Relaxed structures: Amm2 BaTiO3(100) on F-43m CdTe(100)

5 cells of BaTiO3(100) on 4 of CdTe(100), with [031] along [01-1]; the film is strained by +3.0% and +2.7% in the plane and −1.6% along its normal. The learned potential PET-MAD placed the film on the substrate, for up to three pairs of terminations. DFT then relaxed up to 6 Å on each side of the interface, with the rest of the substrate held and the rest of the film rigid, and the same atoms of each slab alone.

The interface (25 Ba, 28 Cd, 75 O, 28 Te and 25 Ti atoms), relaxed in r2SCAN+rVV10:
181
Lattice="0 9.2304 0 -9.2304 0 0 0 0 53.76" pbc="T T F"
Cd -6.926 2.304 6.866
Te -4.296 2.308 6.898
Te -0.323 2.311 6.902
Te -8.912 6.923 6.898
Te -4.938 6.926 6.902
Cd -2.311 6.919 6.866
Cd -4.615 0.003 8.582
Cd 0 0.001 8.578
Cd -4.615 4.616 8.578
Cd 0 4.618 8.582
Te -6.925 0.015 10.228
Te -6.922 4.602 10.228
Te -2.309 4.63 10.228
Te -2.307 9.217 10.228
Cd -6.923 2.308 11.854
Cd -2.308 2.308 11.854
Cd -6.923 6.923 11.854
Cd -2.308 6.923 11.854
Te -4.615 2.308 13.485
Te 0 2.308 13.485
Te -4.615 6.923 13.485
Te 0 6.923 13.485
Cd -4.615 0 15.117
Cd 0 0 15.117
Cd -4.615 4.615 15.117
Cd 0 4.615 15.117
Te -6.923 0 16.749
Te -2.308 0 16.749
Te -6.923 4.615 16.749
Te -2.308 4.615 16.749
Cd -6.923 2.308 18.38
Cd -2.308 2.308 18.38
Cd -6.923 6.923 18.38
Cd -2.308 6.923 18.38
Te -4.615 2.308 20.012
Te 0 2.308 20.012
Te -4.615 6.923 20.012
Te 0 6.923 20.012
Cd -4.615 0 21.644
Cd 0 0 21.644
Cd -4.615 4.615 21.644
Cd 0 4.615 21.644
Te -2.329 0.111 23.266
Te -2.301 4.527 23.255
Te -6.926 4.625 23.269
Te -6.909 9.182 23.271
Cd -2.29 6.926 24.714
Cd -6.894 2.281 24.848
Cd -6.931 6.89 24.982
Cd -2.304 2.321 25.09
Te -4.475 6.241 26.434
Te -0.1 7.704 26.364
Te -9.136 2.663 26.532
Te -4.716 2.111 26.618
Cd -0.265 5.279 27.521
Cd -4.42 8.713 27.496
O -6.099 9.031 29.247
O -3.21 0.323 29.267
O -1.333 4.141 29.279
O -7.919 5.489 29.282
Ti -5.6 1.589 29.407
O -7.171 2.403 29.421
Ti -9.177 2.955 29.434
O -2.381 6.958 29.397
O -4.387 3.552 29.498
Ti -3.74 5.253 29.489
Ti -7.287 7.131 29.536
Ti -1.653 8.644 29.528
O -0.691 1.386 29.594
O -5.226 6.2 29.597
O -8.877 8 29.583
Ba -2.668 2.385 31.198
O -5.271 1.527 31.272
Ba -6.361 4.293 31.264
Ba -0.733 5.96 31.271
Ba -4.424 8.019 31.321
Ba -8.133 0.526 31.414
O -8.927 3.314 31.351
O -3.35 5.224 31.365
O -7.068 7.12 31.383
O -1.604 8.777 31.381
O -3.375 0.54 33.293
Ti -5.475 1.467 33.321
O -0.653 1.543 33.297
O -7.057 2.382 33.307
Ti -9.204 3.246 33.295
O -4.354 3.408 33.282
O -1.537 4.193 33.297
Ti -3.655 5.123 33.297
O -8.034 5.272 33.294
O -5.231 6.063 33.293
Ti -7.341 6.96 33.338
O -2.516 7.098 33.345
O -8.919 7.904 33.324
Ti -1.811 8.789 33.332
O -6.165 8.99 33.307
Ba -8.167 0.533 35.248
O -5.247 1.508 35.249
Ba -2.629 2.379 35.248
O -8.939 3.354 35.249
Ba -6.321 4.225 35.248
O -3.401 5.2 35.249
Ba -0.783 6.071 35.248
O -7.093 7.046 35.249
Ba -4.475 7.917 35.248
O -1.554 8.892 35.249
O -3.372 0.53 37.203
Ti -5.499 1.421 37.2
O -0.658 1.58 37.202
O -7.064 2.376 37.203
Ti -9.191 3.267 37.2
O -4.351 3.426 37.202
O -1.526 4.222 37.203
Ti -3.653 5.113 37.2
O -8.043 5.272 37.202
O -5.218 6.068 37.203
Ti -7.345 6.96 37.2
O -2.505 7.118 37.202
O -8.91 7.914 37.203
Ti -1.807 8.806 37.2
O -6.197 8.964 37.202
Ba -8.167 0.533 39.156
O -5.247 1.508 39.157
Ba -2.629 2.379 39.156
O -8.939 3.354 39.157
Ba -6.321 4.225 39.156
O -3.401 5.2 39.157
Ba -0.783 6.071 39.156
O -7.093 7.046 39.157
Ba -4.475 7.917 39.156
O -1.554 8.892 39.157
O -3.372 0.53 41.111
Ti -5.499 1.421 41.108
O -0.658 1.58 41.11
O -7.064 2.376 41.111
Ti -9.191 3.267 41.108
O -4.351 3.426 41.11
O -1.526 4.222 41.111
Ti -3.653 5.113 41.108
O -8.043 5.272 41.11
O -5.218 6.068 41.111
Ti -7.345 6.96 41.108
O -2.505 7.118 41.11
O -8.91 7.914 41.111
Ti -1.807 8.806 41.108
O -6.197 8.964 41.11
Ba -8.169 0.531 43.039
O -5.242 1.51 43.048
Ba -2.63 2.377 43.039
O -8.934 3.356 43.048
Ba -6.323 4.223 43.039
O -3.396 5.202 43.048
Ba -0.784 6.069 43.039
O -7.088 7.049 43.048
Ba -4.476 7.915 43.039
O -1.55 8.895 43.048
O -3.409 0.525 45.034
Ti -5.476 1.433 45.047
O -0.674 1.551 45.032
O -7.101 2.371 45.034
Ti -9.168 3.279 45.047
O -4.366 3.397 45.032
O -1.563 4.217 45.034
Ti -3.629 5.125 45.047
O -8.059 5.243 45.032
O -5.255 6.063 45.034
Ti -7.322 6.971 45.047
O -2.52 7.089 45.032
O -8.947 7.909 45.034
Ti -1.783 8.817 45.047
O -6.212 8.935 45.032
Ba -8.194 0.52 46.838
Ba -2.656 2.366 46.838
Ba -6.348 4.213 46.838
Ba -0.81 6.059 46.838
Ba -4.502 7.905 46.838
O -5.229 1.516 46.908
O -8.922 3.362 46.908
O -3.383 5.208 46.908
O -7.075 7.054 46.908
O -1.537 8.9 46.908

The strained slab of Amm2 BaTiO3(100) alone (25 Ba, 75 O and 25 Ti atoms), relaxed in r2SCAN+rVV10:
125
Lattice="0 9.2304 0 -9.2304 0 0 0 0 30.72" pbc="T T F"
O -3.319 0.545 6.611
O -0.598 1.611 6.612
O -7.012 2.391 6.611
O -4.29 3.457 6.612
O -1.473 4.237 6.611
O -7.982 5.303 6.612
O -5.166 6.083 6.611
O -2.444 7.15 6.612
O -8.858 7.929 6.611
O -6.136 8.996 6.612
Ti -5.493 1.439 6.718
Ti -9.185 3.285 6.718
Ti -3.646 5.131 6.718
Ti -7.339 6.977 6.718
Ti -1.8 8.823 6.718
Ba -8.159 0.55 8.458
Ba -2.621 2.396 8.458
Ba -6.313 4.242 8.458
Ba -0.775 6.088 8.458
Ba -4.467 7.934 8.458
O -5.257 1.517 8.561
O -8.949 3.363 8.561
O -3.411 5.209 8.561
O -7.103 7.055 8.561
O -1.565 8.902 8.561
O -3.391 0.532 10.512
Ti -5.516 1.431 10.53
O -0.664 1.579 10.512
O -7.083 2.378 10.512
Ti -9.208 3.277 10.53
O -4.356 3.425 10.512
O -1.545 4.224 10.512
Ti -3.67 5.123 10.53
O -8.048 5.271 10.512
O -5.237 6.07 10.512
Ti -7.362 6.969 10.53
O -2.51 7.118 10.512
O -8.929 7.916 10.512
Ti -1.824 8.815 10.53
O -6.202 8.964 10.512
Ba -8.181 0.541 12.455
O -5.261 1.516 12.457
Ba -2.643 2.387 12.455
O -8.953 3.362 12.457
Ba -6.335 4.234 12.455
O -3.415 5.208 12.457
Ba -0.797 6.08 12.455
O -7.107 7.055 12.457
Ba -4.489 7.926 12.455
O -1.569 8.901 12.457
O -3.386 0.538 14.41
Ti -5.514 1.43 14.408
O -0.673 1.588 14.409
O -7.079 2.384 14.41
Ti -9.206 3.276 14.408
O -4.365 3.434 14.409
O -1.54 4.231 14.41
Ti -3.668 5.122 14.408
O -8.057 5.28 14.409
O -5.232 6.077 14.41
Ti -7.36 6.968 14.408
O -2.519 7.126 14.409
O -8.925 7.923 14.41
Ti -1.821 8.814 14.408
O -6.211 8.973 14.409
Ba -8.181 0.541 16.363
O -5.261 1.516 16.365
Ba -2.643 2.387 16.363
O -8.953 3.362 16.365
Ba -6.335 4.234 16.363
O -3.415 5.208 16.365
Ba -0.797 6.08 16.363
O -7.107 7.055 16.365
Ba -4.489 7.926 16.363
O -1.569 8.901 16.365
O -3.386 0.538 18.318
Ti -5.514 1.43 18.316
O -0.673 1.588 18.318
O -7.079 2.384 18.318
Ti -9.206 3.276 18.316
O -4.365 3.434 18.318
O -1.54 4.231 18.318
Ti -3.668 5.122 18.316
O -8.057 5.28 18.318
O -5.232 6.077 18.318
Ti -7.36 6.968 18.316
O -2.519 7.126 18.318
O -8.925 7.923 18.318
Ti -1.821 8.814 18.316
O -6.211 8.973 18.318
Ba -8.183 0.54 20.246
Ba -2.645 2.386 20.246
Ba -6.337 4.232 20.246
Ba -0.799 6.078 20.246
Ba -4.491 7.924 20.246
O -5.256 1.519 20.256
O -8.949 3.365 20.256
O -3.41 5.211 20.256
O -7.103 7.057 20.256
O -1.564 8.903 20.256
O -3.423 0.533 22.241
O -0.688 1.559 22.24
O -7.116 2.38 22.241
O -4.381 3.405 22.24
O -1.577 4.226 22.241
O -8.073 5.251 22.24
O -5.269 6.072 22.241
O -2.535 7.097 22.24
O -8.962 7.918 22.241
O -6.227 8.943 22.24
Ti -5.49 1.441 22.255
Ti -9.182 3.287 22.255
Ti -3.644 5.133 22.255
Ti -7.336 6.979 22.255
Ti -1.798 8.825 22.255
Ba -8.209 0.529 24.045
Ba -2.671 2.375 24.045
Ba -6.363 4.221 24.045
Ba -0.824 6.067 24.045
Ba -4.516 7.913 24.045
O -5.244 1.524 24.116
O -8.936 3.37 24.116
O -3.398 5.217 24.116
O -7.09 7.063 24.116
O -1.552 8.909 24.116

The interface (25 Ba, 28 Cd, 75 O, 28 Te and 25 Ti atoms), relaxed in r2SCAN+rVV10:
181
Lattice="0 9.2304 0 -9.2304 0 0 0 0 53.76" pbc="T T F"
Cd -6.926 2.304 6.669
Te -4.296 2.308 6.701
Te -0.323 2.311 6.705
Te -8.912 6.923 6.701
Te -4.938 6.926 6.705
Cd -2.311 6.919 6.669
Cd -4.615 0.003 8.385
Cd 0 0.001 8.381
Cd -4.615 4.616 8.381
Cd 0 4.618 8.385
Te -6.925 0.015 10.031
Te -6.922 4.602 10.031
Te -2.309 4.63 10.031
Te -2.307 9.217 10.031
Cd -6.923 2.308 11.656
Cd -2.308 2.308 11.656
Cd -6.923 6.923 11.656
Cd -2.308 6.923 11.656
Te -4.615 2.308 13.288
Te 0 2.308 13.288
Te -4.615 6.923 13.288
Te 0 6.923 13.288
Cd -4.615 0 14.92
Cd 0 0 14.92
Cd -4.615 4.615 14.92
Cd 0 4.615 14.92
Te -6.923 0 16.552
Te -2.308 0 16.552
Te -6.923 4.615 16.552
Te -2.308 4.615 16.552
Cd -6.923 2.308 18.183
Cd -2.308 2.308 18.183
Cd -6.923 6.923 18.183
Cd -2.308 6.923 18.183
Te -4.615 2.308 19.815
Te 0 2.308 19.815
Te -4.615 6.923 19.815
Te 0 6.923 19.815
Cd -4.615 0 21.447
Cd 0 0 21.447
Cd -4.615 4.615 21.447
Cd 0 4.615 21.447
Te -2.3 4.649 23.018
Te -2.314 9.143 23.014
Te -6.924 4.671 23.116
Te -6.923 9.189 23.116
Cd -2.242 2.273 24.488
Cd -6.87 2.32 24.681
Cd -2.352 6.897 24.724
Cd -6.991 6.93 24.873
Te -0.02 1.879 26.207
Te -4.463 2.698 26.208
Te -0.162 6.825 26.51
Te -4.575 6.974 26.475
Cd -3.725 0.28 27.31
Cd -0.981 4.236 27.264
O -3.184 0.357 29.426
O -1.355 4.137 29.418
Ba -0.519 1.22 29.624
Ba -7.841 5.02 29.625
Ba -2.452 6.792 29.591
O -6.848 2.27 29.658
Ba -4.278 3.186 29.665
O -5.056 5.915 29.701
O -8.651 7.824 29.694
Ba -6.182 8.667 29.651
O -2.26 2.302 31.408
Ti -3.398 0.312 31.488
O -7.845 0.487 31.53
O -4.981 1.259 31.464
Ti -7.12 2.216 31.465
O -8.75 3.164 31.451
Ti -1.523 4.021 31.476
O -3.132 4.95 31.475
Ti -5.274 5.883 31.511
O -0.451 5.952 31.459
O -6.891 6.815 31.55
Ti -8.971 7.691 31.48
O -4.142 7.853 31.477
O -1.38 8.645 31.467
O -6.005 4.147 31.556
O -3.186 0.413 33.421
O -1.35 4.075 33.421
Ba -0.548 1.272 33.464
O -6.867 2.259 33.485
Ba -4.257 3.13 33.469
Ba -7.945 4.972 33.485
O -4.984 5.956 33.494
Ba -2.401 6.813 33.469
O -8.739 7.79 33.479
Ba -6.119 8.681 33.478
Ti -3.434 0.321 35.406
O -7.823 0.479 35.407
O -4.999 1.276 35.408
Ti -7.126 2.167 35.406
O -2.285 2.325 35.407
O -8.691 3.122 35.408
Ti -1.588 4.013 35.406
O -5.977 4.171 35.407
O -3.153 4.968 35.408
Ti -5.28 5.859 35.406
O -0.439 6.018 35.407
O -6.845 6.814 35.408
Ti -8.972 7.705 35.406
O -4.131 7.864 35.407
O -1.306 8.66 35.408
O -3.181 0.407 37.363
Ba -0.563 1.278 37.361
O -6.873 2.253 37.363
Ba -4.255 3.125 37.361
O -1.335 4.099 37.363
Ba -7.948 4.971 37.361
O -5.027 5.946 37.363
Ba -2.409 6.817 37.361
O -8.719 7.792 37.363
Ba -6.102 8.663 37.361
Ti -3.434 0.321 39.314
O -7.823 0.479 39.316
O -4.999 1.276 39.316
Ti -7.126 2.167 39.314
O -2.285 2.325 39.316
O -8.691 3.122 39.316
Ti -1.588 4.013 39.314
O -5.977 4.171 39.316
O -3.153 4.968 39.316
Ti -5.28 5.859 39.314
O -0.439 6.018 39.316
O -6.845 6.814 39.316
Ti -8.972 7.705 39.314
O -4.131 7.864 39.316
O -1.306 8.66 39.316
O -3.181 0.407 41.271
Ba -0.563 1.278 41.269
O -6.873 2.253 41.271
Ba -4.255 3.125 41.269
O -1.335 4.099 41.271
Ba -7.948 4.971 41.269
O -5.027 5.946 41.271
Ba -2.409 6.817 41.269
O -8.719 7.792 41.271
Ba -6.102 8.663 41.269
Ti -3.437 0.322 43.197
O -7.811 0.472 43.214
O -4.999 1.269 43.214
Ti -7.13 2.168 43.197
O -2.272 2.318 43.214
O -8.691 3.115 43.214
Ti -1.591 4.014 43.197
O -5.965 4.164 43.214
O -3.153 4.961 43.214
Ti -5.284 5.861 43.197
O -0.426 6.01 43.214
O -6.845 6.807 43.214
Ti -8.976 7.707 43.197
O -4.119 7.856 43.214
O -1.307 8.653 43.214
O -3.179 0.408 45.163
O -6.871 2.254 45.163
O -1.333 4.1 45.163
O -5.025 5.946 45.163
O -8.717 7.792 45.163
Ba -0.548 1.282 45.269
Ba -4.241 3.128 45.269
Ba -7.933 4.975 45.269
Ba -2.395 6.821 45.269
Ba -6.087 8.667 45.269
Ti -3.415 0.328 47.011
Ti -7.107 2.174 47.011
Ti -1.569 4.02 47.011
Ti -5.261 5.867 47.011
Ti -8.953 7.713 47.011
O -7.752 0.501 47.124
O -4.932 1.277 47.123
O -2.213 2.348 47.124
O -8.624 3.123 47.123
O -5.906 4.194 47.124
O -3.086 4.969 47.123
O -0.367 6.04 47.124
O -6.778 6.815 47.123
O -4.06 7.886 47.124
O -1.24 8.661 47.123

The strained slab of Amm2 BaTiO3(100) alone (25 Ba, 75 O and 25 Ti atoms), relaxed in r2SCAN+rVV10:
125
Lattice="0 9.2304 0 -9.2304 0 0 0 0 30.72" pbc="T T F"
O -3.166 0.403 6.599
O -6.858 2.25 6.599
O -1.32 4.097 6.598
O -5.011 5.941 6.598
O -8.705 7.79 6.598
Ba -0.58 1.266 6.673
Ba -4.273 3.116 6.674
Ba -7.965 4.961 6.674
Ba -2.426 6.806 6.674
Ba -6.119 8.655 6.674
Ti -3.405 0.326 8.46
O -7.834 0.445 8.479
O -5.03 1.265 8.479
Ti -7.097 2.173 8.461
O -2.296 2.29 8.479
O -8.723 3.112 8.479
Ti -1.558 4.017 8.46
O -5.989 4.137 8.479
O -3.184 4.957 8.479
Ti -5.251 5.865 8.46
O -0.449 5.983 8.479
O -6.876 6.804 8.478
Ti -8.943 7.71 8.461
O -4.142 7.829 8.479
O -1.338 8.649 8.479
O -3.176 0.401 10.459
Ba -0.558 1.275 10.481
O -6.868 2.247 10.459
Ba -4.249 3.121 10.481
O -1.329 4.093 10.459
Ba -7.942 4.967 10.481
O -5.022 5.939 10.459
Ba -2.404 6.813 10.481
O -8.714 7.785 10.459
Ba -6.096 8.659 10.481
Ti -3.429 0.315 12.401
O -7.818 0.473 12.403
O -4.994 1.269 12.403
Ti -7.121 2.16 12.401
O -2.28 2.319 12.403
O -8.686 3.115 12.403
Ti -1.582 4.007 12.401
O -5.972 4.165 12.403
O -3.147 4.962 12.403
Ti -5.275 5.853 12.401
O -0.434 6.011 12.403
O -6.84 6.808 12.403
Ti -8.967 7.699 12.401
O -4.126 7.857 12.403
O -1.301 8.654 12.403
O -3.176 0.401 14.358
Ba -0.558 1.272 14.356
O -6.868 2.247 14.358
Ba -4.25 3.118 14.356
O -1.33 4.093 14.358
Ba -7.942 4.965 14.356
O -5.022 5.94 14.358
Ba -2.404 6.811 14.356
O -8.714 7.786 14.358
Ba -6.096 8.657 14.356
Ti -3.429 0.315 16.309
O -7.818 0.473 16.311
O -4.994 1.269 16.311
Ti -7.121 2.16 16.309
O -2.28 2.319 16.311
O -8.686 3.115 16.311
Ti -1.582 4.007 16.309
O -5.972 4.165 16.311
O -3.147 4.962 16.311
Ti -5.275 5.853 16.309
O -0.434 6.011 16.311
O -6.84 6.808 16.311
Ti -8.967 7.699 16.309
O -4.126 7.857 16.311
O -1.301 8.654 16.311
O -3.176 0.401 18.266
Ba -0.558 1.272 18.265
O -6.868 2.247 18.266
Ba -4.25 3.118 18.265
O -1.33 4.093 18.266
Ba -7.942 4.965 18.265
O -5.022 5.94 18.266
Ba -2.404 6.811 18.265
O -8.714 7.786 18.266
Ba -6.096 8.657 18.265
Ti -3.432 0.316 20.192
O -7.806 0.466 20.209
O -4.994 1.263 20.209
Ti -7.124 2.162 20.192
O -2.267 2.312 20.209
O -8.686 3.109 20.209
Ti -1.586 4.008 20.192
O -5.959 4.158 20.209
O -3.147 4.955 20.209
Ti -5.278 5.854 20.192
O -0.421 6.004 20.209
O -6.84 6.801 20.209
Ti -8.97 7.701 20.192
O -4.113 7.85 20.209
O -1.301 8.647 20.209
O -3.174 0.402 22.159
O -6.866 2.248 22.159
O -1.328 4.094 22.159
O -5.02 5.94 22.159
O -8.712 7.786 22.159
Ba -0.543 1.276 22.264
Ba -4.235 3.122 22.264
Ba -7.928 4.968 22.264
Ba -2.389 6.815 22.264
Ba -6.082 8.661 22.264
Ti -3.41 0.322 24.006
Ti -7.102 2.168 24.006
Ti -1.564 4.014 24.006
Ti -5.256 5.86 24.006
Ti -8.948 7.707 24.006
O -7.747 0.495 24.119
O -4.927 1.271 24.118
O -2.208 2.341 24.119
O -8.619 3.117 24.118
O -5.9 4.188 24.119
O -3.081 4.963 24.118
O -0.362 6.034 24.119
O -6.773 6.809 24.118
O -4.054 7.88 24.119
O -1.235 8.655 24.118

The interface (25 Ba, 28 Cd, 75 O, 28 Te and 25 Ti atoms), relaxed in r2SCAN+rVV10:
181
Lattice="0 9.2304 0 -9.2304 0 0 0 0 57.6" pbc="T T F"
Te -0.024 2.299 6.815
Te -4.64 6.915 6.815
Cd -9.229 0.595 8.886
Cd -9.217 4.02 8.876
Cd -4.614 5.21 8.886
Cd -4.602 8.635 8.876
Te -6.919 0.006 10.4
Te -2.306 0.007 10.411
Te -6.921 4.622 10.411
Te -2.304 4.622 10.4
Cd -6.899 2.311 12.055
Cd -2.329 2.32 12.057
Cd -6.945 6.935 12.057
Cd -2.283 6.926 12.055
Te -4.615 2.308 13.677
Te 0 2.308 13.677
Te -4.615 6.923 13.677
Te 0 6.923 13.677
Cd -4.615 0 15.309
Cd 0 0 15.309
Cd -4.615 4.615 15.309
Cd 0 4.615 15.309
Te -6.923 0 16.941
Te -2.308 0 16.941
Te -6.923 4.615 16.941
Te -2.308 4.615 16.941
Cd -6.923 2.308 18.573
Cd -2.308 2.308 18.573
Cd -6.923 6.923 18.573
Cd -2.308 6.923 18.573
Te -4.615 2.308 20.204
Te 0 2.308 20.204
Te -4.615 6.923 20.204
Te 0 6.923 20.204
Cd -4.615 0 21.836
Cd 0 0 21.836
Cd -4.615 4.615 21.836
Cd 0 4.615 21.836
Te -6.923 0 23.468
Te -2.308 0 23.468
Te -6.923 4.615 23.468
Te -2.308 4.615 23.468
Cd -6.885 2.332 25.125
Cd -2.317 2.286 25.132
Cd -6.898 6.902 25.08
Cd -2.31 6.939 25.068
Te -4.591 6.811 26.696
Te -9.225 6.93 26.667
Te -9.213 2.432 26.796
Te -4.598 2.409 26.849
Cd -5.146 9.188 28.037
Cd -8.636 0.046 28.092
Cd -3.568 4.701 28.421
Cd -0.756 4.756 28.359
Te -6.886 8.653 30.055
Te -2.033 5.364 30.848
O -1.736 5.805 32.94
O -9.161 0.207 33.144
O -3.598 1.999 33.147
Ba -0.995 2.823 33.145
O -7.28 3.892 33.134
Ba -8.321 6.635 33.093
Ba -2.885 8.447 33.122
Ba -6.555 1.102 33.163
Ba -4.724 4.736 33.175
O -5.431 7.551 33.156
Ti -0.157 0.081 34.973
O -4.587 0.216 35.021
O -1.783 1.023 35.022
Ti -3.842 1.932 34.979
O -8.28 2.105 35.011
O -5.448 2.903 35.017
Ti -7.55 3.832 34.969
O -2.68 3.953 34.95
O -9.178 4.786 34.952
O -6.425 5.775 35.018
O -3.559 6.578 34.975
Ti -5.694 7.514 34.983
O -0.876 7.574 34.968
O -7.32 8.44 35
Ti -1.951 5.656 35.054
O -1.771 5.714 36.942
O -9.15 0.174 36.987
Ba -6.539 1.071 36.988
O -3.596 2.045 36.99
Ba -0.98 2.878 36.986
O -7.318 3.893 36.984
Ba -4.702 4.744 36.987
Ba -8.35 6.606 36.99
O -5.443 7.563 36.99
Ba -2.844 8.463 36.992
Ti -0.172 0.099 38.92
O -4.561 0.258 38.922
O -1.736 1.054 38.923
Ti -3.864 1.945 38.92
O -8.253 2.104 38.922
O -5.429 2.9 38.923
Ti -7.556 3.791 38.92
O -2.715 3.95 38.922
O -9.121 4.746 38.923
Ti -2.018 5.638 38.92
O -6.407 5.796 38.922
O -3.583 6.592 38.923
Ti -5.71 7.484 38.92
O -0.869 7.642 38.922
O -7.275 8.438 38.923
O -9.149 0.186 40.877
Ba -6.531 1.057 40.876
O -3.611 2.032 40.877
Ba -0.993 2.903 40.876
O -7.303 3.878 40.877
Ba -4.685 4.749 40.876
O -1.765 5.724 40.877
Ba -8.378 6.595 40.876
O -5.457 7.57 40.877
Ba -2.839 8.441 40.876
Ti -0.172 0.099 42.829
O -4.561 0.258 42.83
O -1.736 1.054 42.831
Ti -3.864 1.945 42.829
O -8.253 2.104 42.83
O -5.429 2.9 42.831
Ti -7.556 3.791 42.829
O -2.715 3.95 42.83
O -9.121 4.746 42.831
Ti -2.018 5.638 42.829
O -6.407 5.796 42.83
O -3.583 6.592 42.831
Ti -5.71 7.484 42.829
O -0.869 7.642 42.83
O -7.275 8.438 42.831
O -9.149 0.186 44.786
Ba -6.531 1.057 44.784
O -3.611 2.032 44.786
Ba -0.993 2.903 44.784
O -7.303 3.878 44.786
Ba -4.685 4.749 44.784
O -1.765 5.724 44.786
Ba -8.378 6.595 44.784
O -5.457 7.57 44.786
Ba -2.839 8.441 44.784
Ti -0.175 0.101 46.712
O -4.548 0.251 46.729
O -1.736 1.047 46.729
Ti -3.867 1.947 46.712
O -8.241 2.097 46.729
O -5.429 2.893 46.729
Ti -7.56 3.793 46.712
O -2.702 3.943 46.729
O -9.121 4.74 46.729
Ti -2.021 5.639 46.712
O -6.395 5.789 46.729
O -3.583 6.586 46.729
Ti -5.714 7.485 46.712
O -0.856 7.635 46.729
O -7.275 8.432 46.729
O -9.147 0.187 48.678
O -3.609 2.033 48.678
O -7.301 3.879 48.678
O -1.763 5.725 48.678
O -5.455 7.571 48.678
Ba -6.517 1.061 48.784
Ba -0.978 2.907 48.784
Ba -4.671 4.753 48.784
Ba -8.363 6.599 48.784
Ba -2.825 8.445 48.784
Ti -0.153 0.107 50.526
Ti -3.845 1.953 50.526
Ti -7.537 3.799 50.526
Ti -1.999 5.645 50.526
Ti -5.691 7.491 50.526
O -4.489 0.28 50.639
O -1.67 1.056 50.638
O -8.182 2.126 50.639
O -5.362 2.902 50.638
O -2.643 3.972 50.639
O -9.054 4.748 50.638
O -6.336 5.818 50.639
O -3.516 6.594 50.638
O -0.797 7.665 50.639
O -7.208 8.44 50.638
